Relaxed crystal structures

Cu2AsTe (Pmm2), relaxed in r2SCAN:
{"group": "Pmm2", "cell": {"a": 2.989, "b": 3.891, "c": 6.965}, "sites": [["Te", "1a", 0, 0, 0.23], ["Cu", "1b", 0, 0.5, 0.4833], ["Cu", "1c", 0.5, 0, 0.5792], ["As", "1d", 0.5, 0.5, 0.7792]]}

CuAuTe2 (Pmm2), relaxed in r2SCAN:
{"group": "Pmm2", "cell": {"a": 3.218, "b": 4.107, "c": 7.592}, "sites": [["Te", "1a", 0, 0, 0.227], ["Cu", "1b", 0, 0.5, 0.439], ["Au", "1c", 0.5, 0, 0.556], ["Te", "1d", 0.5, 0.5, 0.787]]}

Cu2Te3 (Immm), relaxed in r2SCAN:
{"group": "Immm", "cell": {"a": 4.063, "b": 4.229, "c": 15.56}, "sites": [["Te", "2a", 0, 0, 0], ["Te", "4j", 0.5, 0, 0.1466], ["Cu", "4i", 0, 0, 0.2614]]}

Tl2Cu6Te7 (Immm), relaxed in r2SCAN:
{"group": "Immm", "cell": {"a": 4.101, "b": 4.102, "c": 45.711}, "sites": [["Te", "2a", 0, 0, 0], ["Te", "4j", 0.5, 0, 0.0485], ["Te", "4j", 0.5, 0, 0.3802], ["Te", "4j", 0.5, 0, 0.2859], ["Tl", "4j", 0.5, 0, 0.1691], ["Cu", "4i", 0, 0, 0.0867], ["Cu", "4i", 0, 0, 0.4165], ["Cu", "4i", 0, 0, 0.25]]}

Tl2Cu6Zn2Te9 (Immm), relaxed in r2SCAN:
{"group": "Immm", "cell": {"a": 4.125, "b": 4.178, "c": 58.26}, "sites": [["Te", "2a", 0, 0, 0], ["Te", "4j", 0.5, 0, 0.0373], ["Te", "4j", 0.5, 0, 0.4073], ["Te", "4j", 0.5, 0, 0.1488], ["Te", "4j", 0.5, 0, 0.2223], ["Tl", "4j", 0.5, 0, 0.3137], ["Zn", "4i", 0, 0, 0.436], ["Cu", "4i", 0, 0, 0.1202], ["Cu", "4i", 0, 0, 0.376], ["Cu", "4i", 0, 0, 0.2502]]}

Cu4SbTe3 (Pmm2), relaxed in r2SCAN:
{"group": "Pmm2", "cell": {"a": 3.196, "b": 7.817, "c": 7.504}, "sites": [["Sb", "1a", 0, 0, 0.235], ["Te", "1b", 0, 0.5, 0.2499], ["Cu", "2g", 0, 0.247, 0.4722], ["Cu", "1c", 0.5, 0, 0.528], ["Cu", "1d", 0.5, 0.5, 0.5448], ["Te", "2h", 0.5, 0.2472, 0.7655]]}

Cu4AsTe3 (Pmm2), relaxed in r2SCAN:
{"group": "Pmm2", "cell": {"a": 3.129, "b": 7.829, "c": 7.264}, "sites": [["As", "1a", 0, 0, 0.255], ["Te", "1b", 0, 0.5, 0.2366], ["Cu", "2g", 0, 0.2468, 0.4596], ["Cu", "1c", 0.5, 0, 0.5207], ["Cu", "1d", 0.5, 0.5, 0.5502], ["Te", "2h", 0.5, 0.244, 0.7738]]}

Cu4AsTe3 (Fmm2), relaxed in r2SCAN:
{"group": "Fmm2", "cell": {"a": 6.277, "b": 15.652, "c": 14.575}, "sites": [["Cu", "4a", 0, 0, 0.006], ["Cu", "4a", 0, 0, 0.4895], ["Cu", "8c", 0, 0.2496, 0.0053], ["Cu", "16e", 0.2501, 0.1219, 0.4618], ["As", "8d", 0.2026, 0, 0.8589], ["Te", "8b", 0.25, 0.25, 0.3516], ["Te", "8c", 0, 0.1259, 0.1218], ["Te", "8c", 0, 0.1211, 0.6155]]}

Cu4AsTe3 (Fmm2), relaxed in PBEsol:
{"group": "Fmm2", "cell": {"a": 6.163, "b": 15.536, "c": 13.747}, "sites": [["Cu", "4a", 0, 0, 0.006], ["Cu", "4a", 0, 0, 0.4869], ["Cu", "8c", 0, 0.2502, 0.0077], ["Cu", "16e", 0.2534, 0.1228, 0.4592], ["As", "8d", 0.208, 0, 0.85], ["Te", "8b", 0.25, 0.25, 0.3422], ["Te", "8c", 0, 0.1248, 0.13], ["Te", "8c", 0, 0.1194, 0.6225]]}

Cu4AsTe3 (Cmm2), relaxed in PBEsol:
{"group": "Cmm2", "cell": {"a": 12.22, "b": 7.813, "c": 6.875}, "sites": [["As", "4d", 0.1259, 0, 0.242], ["Te", "4d", 0.3567, 0, 0.2222], ["Cu", "2a", 0, 0, 0.5449], ["Cu", "4d", 0.2389, 0, 0.5466], ["Cu", "2b", 0, 0.5, 0.5455], ["Cu", "8f", 0.1167, 0.2486, 0.453], ["Te", "4e", 0, 0.2525, 0.7947], ["Te", "4c", 0.25, 0.25, 0.7883]]}

Cu4AsTe3 (Cmm2), relaxed in PBEsol:
{"group": "Cmm2", "cell": {"a": 6.091, "b": 7.785, "c": 6.924}, "sites": [["Cu", "4d", 0.2384, 0, 0], ["Cu", "4e", 0, 0.25, 0.088], ["As", "2a", 0, 0, 0.2989], ["Te", "2b", 0, 0.5, 0.322], ["Te", "4c", 0.25, 0.25, 0.7531]]}

Cu4AsTe3 (Cmm2), relaxed in r2SCAN:
{"group": "Cmm2", "cell": {"a": 12.579, "b": 7.87, "c": 7.272}, "sites": [["As", "4d", 0.1322, 0, 0.256], ["Te", "4d", 0.3521, 0, 0.2397], ["Cu", "2a", 0, 0, 0.5429], ["Cu", "4d", 0.2334, 0, 0.5451], ["Cu", "2b", 0, 0.5, 0.5395], ["Cu", "8f", 0.1122, 0.2475, 0.4547], ["Te", "4e", 0, 0.2545, 0.7761], ["Te", "4c", 0.25, 0.25, 0.7699]]}
